Relaxed point defects in Mg4CdS5 (I-4m2)

Each is one defect in a periodic cell, named by the atoms that it adds and removes. Nearby atoms may have rearranged, and its site needn't be the most stable one. Unless it was free, the lattice is the bulk crystal's, which may come from another functional.

S in place of one Mg atom (Cd9Mg35S46, charge +3, atomic moments summing to 0.7 μB), loosely relaxed in r2SCAN:
90
Lattice="12.1104 0 0 0 12.1104 0 6.0552 6.0552 14.2397" pbc="T T T"
Cd 12.112 4.022 0.022
Cd 12.11 8.088 0.021
Cd 12.112 12.11 0.011
Cd 3.79 4.068 0.153
Cd 8.323 4.067 0.16
Cd 3.776 8.043 0.164
Cd 8.33 8.04 0.165
S 4.065 2.011 1.508
S 8.046 2.009 1.513
S 12.11 2.019 1.539
S 12.11 6.055 1.533
S 4.063 10.102 1.51
S 8.046 10.1 1.513
S 12.111 10.09 1.538
S 4.049 6.054 1.614
S 8.061 6.053 1.619
Mg 2.021 2.014 2.92
Mg 6.053 2.024 2.949
Mg 10.091 2.013 2.923
Mg 2.019 10.098 2.922
Mg 6.053 10.083 2.949
Mg 10.092 10.097 2.923
Mg 1.981 6.054 2.988
Mg 6.053 6.054 3.046
Mg 10.13 6.054 2.99
S 2.025 4.019 4.324
S 10.087 4.019 4.324
S 2.026 8.09 4.323
S 10.086 8.091 4.324
S 2.032 12.111 4.297
S 6.053 12.109 4.311
S 10.077 12.11 4.3
S 6.055 4.011 4.362
S 6.056 8.097 4.363
Mg 4.026 4.025 5.742
Mg 8.085 4.025 5.741
Mg 12.11 4.041 5.705
Mg 4.026 8.081 5.742
Mg 8.086 8.081 5.742
Mg 12.11 8.071 5.703
Mg 4.034 12.109 5.702
Mg 8.072 12.11 5.701
Mg 12.111 12.111 5.663
S 4.036 6.054 7.117
S 8.076 6.053 7.117
S 12.113 6.056 7.117
S 4.027 10.12 7.14
S 8.083 10.12 7.139
S 12.112 10.106 7.095
S 4.026 14.098 7.141
S 8.083 14.099 7.14
S 12.111 14.115 7.095
Mg 10.114 10.014 8.45
Mg 6.056 6.055 8.497
Mg 10.087 6.056 8.483
Mg 14.138 6.056 8.484
Mg 14.107 10.015 8.452
Mg 6.056 10.078 8.507
Mg 6.055 14.14 8.507
Mg 10.114 14.206 8.451
Mg 14.106 14.206 8.452
S 6.055 8.073 9.898
S 10.081 8.076 9.916
S 14.141 8.076 9.917
S 6.055 12.109 9.899
S 10.063 12.11 9.919
S 14.152 12.11 9.93
S 6.055 16.147 9.897
S 10.08 16.146 9.915
S 14.141 16.146 9.916
Mg 12.111 7.979 11.179
Mg 12.11 16.251 11.174
Mg 8.048 8.04 11.29
Mg 16.174 8.04 11.292
Mg 8.047 16.18 11.291
Mg 16.174 16.18 11.291
Mg 7.989 12.11 11.364
S 12.113 12.107 11.376
Mg 16.234 12.109 11.367
S 12.115 10.453 12.56
S 12.114 13.754 12.554
S 8.058 6.055 12.686
S 12.113 6.056 12.68
S 16.164 6.054 12.687
S 8.071 10.077 12.669
S 16.15 10.077 12.672
S 8.07 14.143 12.669
S 16.147 14.142 12.671
Cd 10.061 6.056 14.202
Cd 14.164 6.054 14.206

S in place of one Mg atom (Cd9Mg35S46, charge -1, atomic moments summing to 0.6 μB), loosely relaxed in r2SCAN:
90
Lattice="12.1104 0 0 0 12.1104 0 6.0552 6.0552 14.2397" pbc="T T T"
Cd 4.047 0.009 0.02
Cd 8.045 0.006 0.015
Cd 12.087 4.035 0.012
Cd 4.017 4.059 0.015
Cd 12.117 8.1 0.037
Cd 12.116 12.113 0.019
S 8.065 6.076 1.532
S 4.013 2.023 1.577
S 8.065 2.025 1.563
S 12.095 2.022 1.569
S 4.011 6.084 1.551
S 12.094 6.057 1.558
S 4.018 10.111 1.582
S 8.065 10.113 1.579
S 12.103 10.113 1.59
Mg 2.006 2.016 2.949
Mg 6.043 2.007 2.936
Mg 10.07 2.021 2.94
Mg 2.01 6.06 2.922
Mg 6.045 6.067 2.892
Mg 10.062 6.067 2.911
Mg 6.042 10.107 2.945
Mg 2.015 10.101 2.961
Mg 10.073 10.105 2.952
S 2.006 4.044 4.331
S 6.058 4.05 4.297
S 10.08 4.052 4.318
S 2.005 8.066 4.33
S 6.041 8.069 4.318
S 10.072 8.071 4.325
S 10.072 12.124 4.35
S 2.002 12.12 4.36
S 6.033 12.113 4.362
Mg 8.06 4.05 5.711
Mg 12.089 4.047 5.714
Mg 4.052 4.054 5.687
Mg 4.03 8.059 5.721
Mg 8.051 8.07 5.72
Mg 12.092 8.063 5.71
Mg 12.09 12.117 5.743
Mg 4.014 12.08 5.769
Mg 8.054 12.114 5.757
S 4.038 6.04 7.121
S 8.064 6.055 7.122
S 12.105 6.054 7.12
S 3.996 10.041 7.133
S 8.033 10.074 7.111
S 12.069 10.076 7.081
S 12.095 14.149 7.123
S 4.067 14.161 7.091
S 8.064 14.16 7.11
Mg 14.136 14.29 8.437
Mg 14.128 6.049 8.518
Mg 6.052 6.058 8.53
Mg 10.085 6.055 8.527
Mg 6.022 10.095 8.526
Mg 10.068 10.116 8.53
Mg 6.067 14.143 8.53
Mg 14.012 10.038 8.57
Mg 10.071 14.12 8.555
S 14.6 12.185 9.625
S 9.992 12.108 9.843
S 14.142 8.021 9.936
S 6.054 8.074 9.93
S 10.086 8.07 9.905
S 6.092 12.125 9.924
S 6.043 16.156 9.934
S 10.075 16.162 9.922
S 14.116 16.177 9.944
S 12.807 11.504 10.522
Mg 8.086 8.083 11.319
Mg 12.102 8.07 11.324
Mg 16.151 8.073 11.329
Mg 8.125 12.123 11.331
Mg 8.072 16.145 11.332
Mg 16.137 16.157 11.338
Mg 16.293 12.156 11.428
Mg 12.079 16.098 11.373
S 12.099 6.043 12.704
S 8.073 6.064 12.71
S 16.145 6.065 12.726
S 8.04 10.092 12.711
S 16.118 10.097 12.708
S 8.056 14.144 12.725
S 12.089 14.117 12.683
S 12.053 9.987 12.755
S 16.139 14.171 12.755
Cd 14.047 10.106 14.228
Cd 10.159 14.171 14.208
Cd 14.008 14.171 14.214

S in place of one Cd atom (Cd8Mg36S46, charge +4), loosely relaxed in r2SCAN:
90
Lattice="12.1104 0 0 0 12.1104 0 6.0552 6.0552 14.2397" pbc="T T T"
S 12.108 0.005 0.005
Cd 4.101 4.096 0
Cd 4.11 8.004 0.003
Cd 8.012 8.011 0
Cd 4.25 12.107 0.207
Cd 7.823 12.116 0.217
S 12.123 1.695 1.206
S 12.124 10.442 1.191
S 4.061 2.063 1.542
S 8.052 2.071 1.54
S 12.109 6.045 1.545
S 4.062 10.042 1.54
S 8.052 10.048 1.539
S 4.048 6.051 1.57
S 8.06 6.057 1.571
Mg 2.042 6.053 2.927
Mg 10.065 6.056 2.928
Mg 2.173 1.963 3.016
Mg 9.94 1.963 3.013
Mg 6.056 2.05 3.001
Mg 6.054 6.056 2.971
Mg 2.185 10.141 3.025
Mg 6.056 10.064 2.999
Mg 9.93 10.148 3.022
S 1.968 4.006 4.262
S 10.14 4.006 4.259
S 1.968 8.099 4.264
S 6.054 8.066 4.349
S 10.138 8.105 4.261
S 6.06 12.112 4.327
S 6.056 4.047 4.351
S 1.994 12.108 4.366
S 10.125 12.112 4.365
Mg 4.012 4.031 5.702
Mg 8.099 4.033 5.703
Mg 12.109 4.03 5.74
Mg 4.012 8.078 5.704
Mg 8.095 8.079 5.704
Mg 12.108 8.074 5.74
Mg 4.057 12.115 5.771
Mg 8.062 12.116 5.772
Mg 12.115 12.108 5.842
S 3.998 6.055 7.075
S 8.109 6.056 7.077
S 12.111 6.052 7.118
S 4.016 10.077 7.116
S 8.093 10.077 7.116
S 4.021 14.149 7.121
S 8.094 14.15 7.121
S 12.11 10.056 7.159
S 12.115 14.16 7.162
Mg 6.054 6.058 8.389
Mg 10.09 6.053 8.495
Mg 14.131 6.054 8.499
Mg 6.054 10.115 8.46
Mg 10.088 10.069 8.532
Mg 14.131 10.071 8.533
Mg 6.057 14.115 8.465
Mg 10.093 14.147 8.532
Mg 14.136 14.149 8.537
S 6.054 8.049 9.867
S 6.058 12.114 9.913
S 10.1 12.108 9.893
S 14.125 12.109 9.895
S 6.061 16.182 9.873
S 10.061 8.024 9.972
S 14.154 8.027 9.974
S 10.07 16.191 9.972
S 14.16 16.194 9.979
Mg 8.019 8.243 11.211
Mg 16.197 8.254 11.206
Mg 8.102 12.112 11.248
Mg 16.125 12.117 11.249
Mg 8.029 15.976 11.208
Mg 16.205 15.984 11.214
Mg 12.106 8.098 11.31
Mg 12.112 12.109 11.269
Mg 12.112 16.121 11.314
S 12.101 6.056 12.696
S 8.117 10.114 12.702
S 12.109 10.102 12.667
S 16.104 10.119 12.703
S 8.126 14.11 12.704
S 12.114 14.115 12.669
S 16.108 14.114 12.706
S 7.735 6.072 13.074
S 16.494 6.072 13.069
Cd 6.063 13.886 14.033
Cd 6.056 10.286 14.05
Cd 14.062 10.161 14.237

S in place of one Cd atom (Cd8Mg36S46, charge +3, atomic moments summing to 0.6 μB), relaxed in r2SCAN:
90
Lattice="12.1104 0 0 0 12.1104 0 6.0552 6.0552 14.2397" pbc="T T T"
Cd 0.002 4.137 0
Cd 4.191 12.126 0.17
Cd 7.888 12.125 0.183
S 12.125 10.325 1.072
S 4.06 10.045 1.515
S 8.058 10.043 1.518
S 4.04 2.059 1.558
S 8.076 2.06 1.559
S 4.045 6.047 1.562
S 8.064 6.047 1.563
S 12.11 6.142 1.559
S 12.117 2.248 1.716
Mg 2.04 6.089 2.931
Mg 10.07 6.087 2.93
Mg 6.057 2.038 2.979
Mg 10.019 2.049 3.026
Mg 2.103 2.051 3.03
Mg 6.054 6.047 2.957
Mg 6.057 10.069 2.971
Mg 2.156 10.169 2.973
Mg 9.962 10.167 2.977
S 6.056 4.04 4.349
S 1.995 4.089 4.337
S 10.113 4.086 4.336
S 1.978 8.139 4.266
S 6.059 8.067 4.333
S 10.137 8.138 4.267
S 1.996 12.126 4.346
S 6.058 12.104 4.322
S 10.12 12.126 4.346
Mg 4.032 4.04 5.728
Mg 8.077 4.039 5.731
Mg 4.019 8.09 5.695
Mg 8.097 8.087 5.698
Mg 12.114 8.102 5.735
Mg 4.042 12.106 5.745
Mg 8.071 12.105 5.746
Mg 12.109 4.066 5.768
Mg 12.114 12.116 5.809
S 4.011 6.075 7.087
S 8.101 6.073 7.089
S 12.113 6.095 7.14
S 4.024 10.079 7.115
S 8.09 10.077 7.116
S 4.016 14.133 7.113
S 8.092 14.131 7.115
S 12.112 10.076 7.166
S 12.111 14.161 7.155
Mg 6.056 6.053 8.418
Mg 10.085 6.065 8.51
Mg 14.139 6.068 8.51
Mg 6.056 10.089 8.469
Mg 10.084 10.063 8.535
Mg 14.14 10.065 8.535
Mg 6.053 14.081 8.457
Mg 10.09 14.133 8.531
Mg 14.132 14.135 8.534
S 6.058 16.139 9.836
S 6.057 8.039 9.88
S 6.056 12.087 9.9
S 10.096 12.095 9.897
S 14.123 12.096 9.899
S 10.056 8.033 9.988
S 14.164 8.035 9.991
S 10.077 16.182 9.951
S 14.145 16.185 9.955
Mg 8.027 15.972 11.203
Mg 16.199 15.971 11.202
Mg 12.108 8.102 11.323
Mg 8.011 8.175 11.269
Mg 16.211 8.186 11.264
Mg 8.087 12.048 11.256
Mg 12.109 12.097 11.276
Mg 16.133 12.052 11.256
Mg 12.109 16.125 11.314
S 12.105 6.057 12.7
S 8.067 10.08 12.731
S 12.11 10.103 12.691
S 16.155 10.084 12.732
S 8.13 14.062 12.657
S 12.108 14.112 12.664
S 16.09 14.063 12.659
S 7.775 5.904 12.881
S 16.461 5.902 12.879
Cd 6.055 13.935 14.007
S 6.059 18.052 14.081
Cd 10.12 10.129 14.233
Cd 14.1 10.129 14.233
Cd 10.139 14.055 14.225
Cd 14.078 14.054 14.224

S in place of one Cd atom (Cd8Mg36S46, charge +1, atomic moments summing to 0.6 μB), loosely relaxed in r2SCAN:
90
Lattice="12.1104 0 0 0 12.1104 0 6.0552 6.0552 14.2397" pbc="T T T"
Cd 4.041 4.063 0
Cd 8.073 4.063 0
Cd 4.042 8.045 0.001
Cd 8.074 8.045 0
Cd 12.112 4.02 0.072
Cd 12.115 8.102 0.068
Cd 4.085 12.108 0.094
Cd 8.03 12.109 0.092
S 4.023 2.033 1.543
S 8.086 2.034 1.542
S 4.027 10.074 1.543
S 8.089 10.075 1.542
S 12.109 2.025 1.604
S 4.034 6.054 1.564
S 8.075 6.055 1.564
S 12.11 6.062 1.573
S 12.112 10.101 1.59
Mg 6.055 2.021 2.936
Mg 6.055 6.055 2.941
Mg 6.058 10.089 2.936
Mg 2.011 2.01 2.962
Mg 10.097 2.011 2.963
Mg 2.015 6.057 2.952
Mg 10.094 6.057 2.951
Mg 2.01 10.104 2.955
Mg 10.104 10.104 2.956
S 2.019 4.036 4.341
S 6.055 4.032 4.328
S 10.091 4.037 4.341
S 2.02 8.079 4.337
S 6.056 8.078 4.328
S 10.096 8.078 4.338
S 6.056 12.11 4.322
S 2.02 12.11 4.355
S 10.095 12.111 4.355
Mg 4.037 4.031 5.722
Mg 8.073 4.031 5.722
Mg 12.11 4.036 5.732
Mg 4.037 8.078 5.72
Mg 8.076 8.078 5.719
Mg 12.113 8.072 5.731
Mg 4.038 12.109 5.727
Mg 8.076 12.108 5.726
Mg 12.113 12.109 5.751
S 4.033 6.055 7.111
S 8.078 6.056 7.111
S 12.111 6.054 7.137
S 4.031 10.093 7.122
S 8.083 10.092 7.121
S 12.111 10.083 7.144
S 4.03 14.127 7.123
S 8.083 14.126 7.121
S 12.111 14.136 7.145
Mg 6.056 6.054 8.47
Mg 10.086 6.054 8.507
Mg 14.136 6.056 8.507
Mg 6.057 10.126 8.48
Mg 10.092 10.096 8.526
Mg 14.131 10.098 8.525
Mg 6.057 14.094 8.479
Mg 10.091 14.127 8.526
Mg 14.13 14.126 8.527
S 6.055 8.088 9.854
S 10.084 8.058 9.938
S 14.137 8.061 9.938
S 6.056 12.11 9.917
S 10.083 12.111 9.93
S 14.141 12.112 9.931
S 6.055 16.131 9.855
S 10.083 16.163 9.943
S 14.139 16.164 9.941
Mg 8.036 8.198 11.237
Mg 16.184 8.2 11.237
Mg 8.034 16.013 11.239
Mg 16.186 16.015 11.239
Mg 12.11 8.092 11.319
Mg 8.064 12.105 11.324
Mg 12.111 12.11 11.308
Mg 16.159 12.107 11.326
Mg 12.111 16.129 11.322
S 7.874 6.053 12.615
S 16.346 6.055 12.613
S 12.112 6.056 12.709
S 8.055 10.097 12.72
S 12.112 10.096 12.697
S 16.168 10.098 12.72
S 8.059 14.114 12.718
S 12.112 14.123 12.698
S 16.168 14.117 12.719
S 6.055 6.116 13.736

Mg in place of one S atom (Cd9Mg37S44, charge +4), relaxed in r2SCAN:
90
Lattice="12.1104 0 0 0 12.1104 0 6.0552 6.0552 14.2397" pbc="T T T"
Cd 0.032 8.064 0.05
S 3.868 2.012 1.315
S 8.118 6.085 1.543
S 8.123 10.072 1.541
S 8.174 2.026 1.622
S 4.108 6.045 1.556
S 12.139 5.977 1.586
S 4.112 10.09 1.555
S 12.147 10.154 1.576
Mg 5.862 2.016 2.55
Mg 10.266 2.05 2.812
Mg 2.1 6.085 2.908
Mg 6.124 6.079 2.912
Mg 10.088 6.092 2.924
Mg 2.103 10.055 2.905
Mg 6.128 10.062 2.909
Mg 10.097 10.084 2.913
Mg 2.509 2.012 3.248
S 6.195 3.9 4.257
S 10.038 3.94 4.289
S 2.042 4.06 4.308
S 2.061 8.071 4.305
S 6.117 8.072 4.33
S 10.129 8.09 4.321
S 2.053 12.075 4.311
S 6.203 12.239 4.256
S 10.046 12.242 4.274
Mg 7.964 2.01 4.361
Mg 12.142 4.048 5.744
Mg 4.096 4.057 5.728
Mg 4.081 8.071 5.706
Mg 8.12 8.073 5.724
Mg 12.162 8.079 5.708
Mg 4.106 12.084 5.732
Mg 12.148 12.113 5.739
Mg 8.089 4.312 5.914
Mg 8.107 11.833 5.914
S 8.101 14.127 6.928
S 4.073 14.128 7.035
S 12.158 14.134 7.049
S 4.104 6.05 7.082
S 12.137 6.06 7.077
S 4.104 10.09 7.083
S 12.134 10.101 7.074
S 8.12 6.189 7.261
S 8.121 9.959 7.26
Mg 14.171 6.054 8.468
Mg 14.169 10.099 8.465
Mg 6.045 14.125 8.47
Mg 10.179 14.129 8.452
Mg 14.168 14.129 8.469
Mg 6.041 6.074 8.573
Mg 10.203 6.084 8.571
Mg 6.041 10.068 8.573
Mg 10.203 10.061 8.573
S 10.148 12.142 9.85
S 10.155 16.114 9.849
S 14.161 16.141 9.848
S 14.17 8.077 9.856
S 6.094 12.136 9.881
S 14.158 12.118 9.851
S 6.096 16.116 9.881
S 6.059 8.071 9.957
S 10.182 8.073 9.965
Mg 8.114 8.065 11.24
Mg 8.145 12.181 11.222
Mg 16.147 12.154 11.238
Mg 8.151 16.064 11.219
Mg 16.148 16.104 11.236
Mg 12.205 8.073 11.307
Mg 16.145 8.072 11.269
Mg 12.163 12.132 11.266
Mg 12.168 16.131 11.267
S 8.167 6.008 12.578
S 8.164 10.124 12.579
S 12.188 6.049 12.68
S 16.133 6.044 12.661
S 12.179 10.102 12.675
S 16.12 10.1 12.66
S 8.099 14.123 12.732
S 12.15 14.131 12.67
S 16.22 14.13 12.7
Cd 6.114 10.633 13.795
Cd 6.122 17.617 13.799
Cd 10.144 10.223 14.135
Cd 10.149 18.021 14.133
Cd 14.139 10.185 14.232
Cd 10.164 14.122 14.226
Cd 14.163 14.133 14.18
Cd 14.151 18.085 14.234

Mg in place of one S atom (Cd9Mg37S44, charge -2), relaxed in r2SCAN:
90
Lattice="12.1104 0 0 0 12.1104 0 6.0552 6.0552 14.2397" pbc="T T T"
Cd 8.224 0.029 0.007
Cd 8.108 3.977 0.02
Cd 8.068 8.044 0.006
Cd 11.431 3.628 0.647
S 4.057 6.05 1.52
S 12.137 6.107 1.538
S 4.014 10.09 1.514
S 7.988 1.989 1.62
S 3.976 2.062 1.551
S 8.072 6.045 1.563
S 8.035 10.064 1.551
S 12.022 9.913 1.772
Mg 11.896 12.269 2.151
Mg 1.765 1.996 2.747
Mg 5.968 2.013 2.934
Mg 10.165 2.322 2.867
Mg 2.02 6.042 2.878
Mg 6.052 6.049 2.919
Mg 10.132 5.99 2.905
Mg 6.015 10.081 2.912
Mg 9.951 9.881 3.044
Mg 2.046 9.975 2.961
S 1.98 3.997 4.24
S 6.012 4.042 4.34
S 6.054 8.067 4.341
S 2.046 12.028 4.305
S 10.048 12.031 4.274
S 6.014 12.087 4.331
S 2.075 7.992 4.38
S 9.999 4.13 4.5
S 10.047 7.938 4.452
Mg 12.113 12.117 5.648
Mg 3.968 4.02 5.673
Mg 12.114 4.034 5.68
Mg 12.137 8.041 5.731
Mg 4.013 12.075 5.736
Mg 8.042 12.079 5.698
Mg 7.977 4.052 5.797
Mg 4.066 8.04 5.773
Mg 8.029 8.029 5.8
S 4.045 6.007 7.132
S 12.169 6.025 7.13
S 4.053 10.071 7.148
S 8.062 10.087 7.14
S 12.154 10.101 7.07
S 4.007 14.128 7.092
S 8.042 14.098 7.112
S 12.128 14.123 7.063
S 8.031 6.043 7.219
Mg 10.113 14.118 8.447
Mg 10.133 6.038 8.503
Mg 10.14 10.121 8.463
Mg 14.139 10.081 8.541
Mg 6.017 14.137 8.503
Mg 14.112 14.167 8.508
Mg 6.022 6.06 8.594
Mg 14.156 6.057 8.555
Mg 6.053 10.1 8.567
S 10.23 8.1 9.81
S 6.073 8.086 9.931
S 14.194 8.064 9.936
S 6.038 12.149 9.895
S 10.115 12.131 9.858
S 14.095 12.147 9.863
S 6.038 16.128 9.921
S 10.164 16.104 9.851
S 14.174 16.158 9.951
Mg 8.205 8.163 11.199
Mg 8.118 16.134 11.229
Mg 12.17 8.066 11.333
Mg 8.089 12.114 11.282
Mg 12.107 12.084 11.306
Mg 16.111 12.182 11.281
Mg 12.136 16.162 11.328
Mg 16.207 8.098 11.437
Mg 16.185 16.271 11.42
S 8.33 6.072 12.418
S 8.059 10.128 12.581
S 16.036 10.206 12.588
S 12.2 6.05 12.732
S 12.105 10.085 12.705
S 12.113 14.117 12.676
S 8.081 14.156 12.655
S 16.13 14.186 12.694
S 16.352 6.111 12.841
Cd 6.803 7.458 14.102
Cd 9.985 10.087 14.147
Cd 10.09 6.109 14.22
Cd 6.057 14.116 14.206
Cd 10.083 14.119 14.216

Mg in place of one S atom (Cd9Mg37S44, charge -4), relaxed in r2SCAN:
90
Lattice="12.1104 0 0 0 12.1104 0 6.0552 6.0552 14.2397" pbc="T T T"
Cd 3.991 8.067 0.027
Cd 12.067 7.998 0.051
Cd 2.785 0.357 0.786
Cd 2.602 3.756 0.778
S 12.009 10.143 1.404
S 3.961 6.031 1.53
S 8.024 6.028 1.532
S 12.061 5.99 1.51
S 3.989 10.12 1.52
S 8.022 10.078 1.527
S 8.324 1.995 1.577
Cd 12.66 1.951 1.67
S 4.537 2.066 1.765
Mg 1.942 10.212 2.828
Mg 5.974 5.999 2.87
Mg 10.09 6.038 2.86
Mg 1.953 6.063 2.9
Mg 5.984 10.098 2.88
Mg 10.069 10.094 2.859
Mg 10.384 1.986 2.955
Mg 6.426 1.99 3.08
Mg 2.59 2.096 3.271
S 1.966 8.144 4.287
S 6.029 8.053 4.306
S 10.052 8.073 4.299
S 6.185 4.077 4.427
S 10.099 4.078 4.357
S 6.182 12.028 4.431
S 10.102 12.024 4.383
S 2.209 12.03 4.509
S 2.228 4.209 4.553
Mg 12.178 4.032 5.612
Mg 12.186 12.112 5.645
Mg 3.993 8.084 5.675
Mg 8.049 8.066 5.704
Mg 12.082 8.088 5.683
Mg 8.171 4.086 5.79
Mg 4.188 12.026 5.835
Mg 8.165 12.033 5.81
Mg 4.217 4.125 5.856
S 12.154 14.14 7.024
S 12.12 6.051 7.061
S 12.119 10.096 7.098
S 4.1 14.127 7.116
S 8.134 14.121 7.121
S 4.098 6.142 7.199
S 8.101 6.091 7.178
S 4.081 10.02 7.202
S 8.09 10.028 7.196
Mg 14.136 14.134 8.447
Mg 10.155 6.049 8.522
Mg 14.114 6.051 8.49
Mg 14.116 10.064 8.529
Mg 6.104 14.12 8.489
Mg 10.19 14.133 8.461
Mg 6.1 6.082 8.597
Mg 6.083 10.045 8.605
Mg 10.141 10.072 8.557
S 14.094 12.138 9.835
S 10.154 12.152 9.836
S 10.169 8.042 9.87
S 14.074 8.038 9.887
S 6.05 12.136 9.868
S 6.049 16.105 9.866
S 10.154 16.112 9.853
S 14.119 16.124 9.856
S 6.039 8.059 9.972
Mg 16.111 12.135 11.243
Mg 8.12 12.156 11.239
Mg 8.116 16.09 11.243
Mg 8.15 8.038 11.292
Mg 16.074 8.024 11.319
Mg 16.13 16.12 11.279
Mg 12.098 8.062 11.437
Mg 12.115 12.031 11.359
Mg 12.126 16.204 11.364
S 8.173 10.136 12.402
S 8.021 5.967 12.475
S 15.928 10.13 12.518
S 12.016 6.039 12.728
S 16.104 5.978 12.66
S 11.989 10.086 12.718
S 8.037 14.122 12.665
S 12.077 14.118 12.663
S 16.107 14.114 12.657
Cd 5.947 9.334 13.722
Mg 6.062 6.124 14.028
Cd 14.014 6.09 14.203
Cd 13.97 10.012 14.212
Cd 14.078 14.1 14.224

Mg in place of one S atom (Cd9Mg37S44, charge -1, atomic moments summing to 0.4 μB), loosely relaxed in r2SCAN:
90
Lattice="12.1104 0 0 0 12.1104 0 6.0552 6.0552 14.2397" pbc="T T T"
Cd 0.846 1.207 0.002
Cd 8.066 8.048 0.007
Cd 11.449 3.573 0.726
S 4.067 2.048 1.487
S 4.041 6.035 1.523
S 12.114 6.08 1.55
S 4.013 10.09 1.501
S 8.038 10.088 1.534
S 7.961 2.005 1.553
S 8.075 6.043 1.561
S 12.025 9.969 1.725
Mg 11.93 12.287 2.312
Mg 1.968 2.003 2.722
Mg 10.007 2.385 2.849
Mg 5.996 2.033 2.933
Mg 2.005 6.028 2.885
Mg 6.049 6.045 2.913
Mg 10.117 6.037 2.93
Mg 2.037 9.952 2.924
Mg 6.017 10.083 2.893
Mg 9.961 9.901 2.997
S 1.975 3.967 4.239
S 1.976 12.06 4.245
S 10.111 12.129 4.19
S 6.015 4.045 4.344
S 6.049 8.071 4.321
S 6.014 12.1 4.305
S 2.054 7.995 4.368
S 10.048 7.991 4.446
S 10.002 4.149 4.504
Mg 3.97 4.022 5.686
Mg 12.113 4.023 5.709
Mg 12.131 8.043 5.741
Mg 3.996 12.094 5.696
Mg 8.048 12.121 5.663
Mg 12.111 12.131 5.711
Mg 7.975 4.072 5.814
Mg 4.058 8.043 5.751
Mg 8.019 8.047 5.785
S 4.04 6.017 7.122
S 12.162 6.026 7.136
S 4.031 10.092 7.102
S 8.074 10.127 7.091
S 12.142 10.11 7.077
S 4 14.114 7.084
S 8.05 14.102 7.108
S 12.115 14.121 7.115
S 8.035 6.067 7.214
Mg 10.123 6.037 8.515
Mg 6.046 10.121 8.512
Mg 10.12 10.128 8.467
Mg 14.143 10.093 8.535
Mg 6.016 14.117 8.505
Mg 10.084 14.102 8.501
Mg 14.131 14.157 8.538
Mg 6.02 6.058 8.583
Mg 14.159 6.058 8.557
S 10.205 8.11 9.815
S 6.065 8.109 9.89
S 14.197 8.078 9.928
S 6.026 12.126 9.906
S 10.058 12.103 9.912
S 14.107 12.131 9.896
S 6.048 16.121 9.911
S 10.149 16.108 9.877
S 14.196 16.161 9.956
Mg 8.173 8.154 11.183
Mg 12.165 8.075 11.307
Mg 12.091 12.102 11.297
Mg 16.121 12.142 11.323
Mg 8.1 16.109 11.253
Mg 12.15 16.15 11.314
Mg 16.208 8.102 11.406
Mg 8.026 12.034 11.353
Mg 16.211 16.271 11.423
S 8.325 6.079 12.431
S 12.248 6.051 12.692
S 7.937 10.027 12.704
S 12.08 10.097 12.675
S 16.112 10.161 12.67
S 8.062 14.117 12.674
S 12.108 14.12 12.684
S 16.129 14.179 12.697
S 16.425 6.134 12.834
Cd 9.982 10.106 14.126
Cd 10.169 6.069 14.175
Cd 14.329 6.082 14.203
Cd 14.125 10.07 14.21
Cd 10.079 14.104 14.217
Cd 18.15 14.096 14.219

Mg in place of one S atom (Cd9Mg37S44, charge -3, atomic moments summing to 0.3 μB), relaxed in r2SCAN:
90
Lattice="12.1104 0 0 0 12.1104 0 6.0552 6.0552 14.2397" pbc="T T T"
Cd 4.003 8.052 0.009
Cd 2.797 3.714 0.707
Cd 2.864 12.394 0.73
Cd 0.648 1.913 1.489
S 8.312 2.001 1.535
S 3.965 6.013 1.521
S 8.024 6.028 1.526
S 12.039 6.101 1.52
S 3.964 10.095 1.53
S 8.023 10.088 1.528
S 12.027 10.079 1.458
S 4.594 2.009 1.7
Mg 10.408 1.971 2.787
Mg 1.969 6.035 2.895
Mg 5.982 6.009 2.874
Mg 10.054 6.039 2.885
Mg 1.95 10.131 2.884
Mg 5.985 10.112 2.882
Mg 10.055 10.08 2.881
Mg 6.454 1.998 3.08
Mg 2.665 2.011 3.209
S 10.158 4.022 4.294
S 1.961 8.084 4.311
S 6.019 8.061 4.298
S 10.044 8.063 4.315
S 10.149 12.068 4.325
S 6.179 4.074 4.41
S 6.18 12.041 4.425
S 2.19 4.117 4.466
S 2.189 12.016 4.486
Mg 12.185 4.024 5.654
Mg 8.204 4.065 5.744
Mg 3.997 8.073 5.687
Mg 8.034 8.065 5.709
Mg 12.072 8.068 5.705
Mg 12.183 12.096 5.679
Mg 4.179 4.103 5.817
Mg 4.178 12.027 5.833
Mg 8.197 12.052 5.772
S 12.117 6.041 7.087
S 8.101 6.069 7.148
S 12.118 10.078 7.111
S 4.086 14.126 7.11
S 8.146 14.124 7.106
S 12.162 14.126 7.053
S 4.065 6.112 7.175
S 4.07 10.019 7.192
S 8.098 10.046 7.168
Mg 10.133 6.057 8.532
Mg 14.113 6.068 8.526
Mg 14.118 10.055 8.543
Mg 6.105 14.129 8.472
Mg 10.182 14.131 8.477
Mg 14.146 14.129 8.481
Mg 6.085 6.07 8.556
Mg 6.086 10.058 8.578
Mg 10.129 10.059 8.557
S 10.153 12.136 9.843
S 10.117 8.045 9.903
S 6.025 8.055 9.934
S 14.086 8.052 9.94
S 6.05 12.141 9.858
S 14.104 12.12 9.863
S 6.043 16.114 9.863
S 10.133 16.122 9.865
S 14.109 16.134 9.877
Mg 8.119 12.148 11.22
Mg 8.099 16.118 11.242
Mg 8.079 8.055 11.311
Mg 16.125 12.12 11.254
Mg 16.127 16.149 11.276
Mg 12.071 8.06 11.446
Mg 16.116 8.052 11.351
Mg 12.113 12.031 11.363
Mg 12.109 16.206 11.367
S 8.047 10.151 12.443
S 7.928 5.981 12.528
S 16.014 10.135 12.608
S 8.059 14.128 12.644
S 16.1 14.127 12.646
S 11.962 6.035 12.741
S 16.104 6.001 12.692
S 11.956 10.087 12.729
S 12.084 14.118 12.669
Mg 18.106 18.066 14.112
Cd 13.975 6.087 14.187
Cd 13.959 10.027 14.184
Cd 18.058 9.98 14.156
Cd 14.082 14.112 14.231
Cd 18.137 14.104 14.193
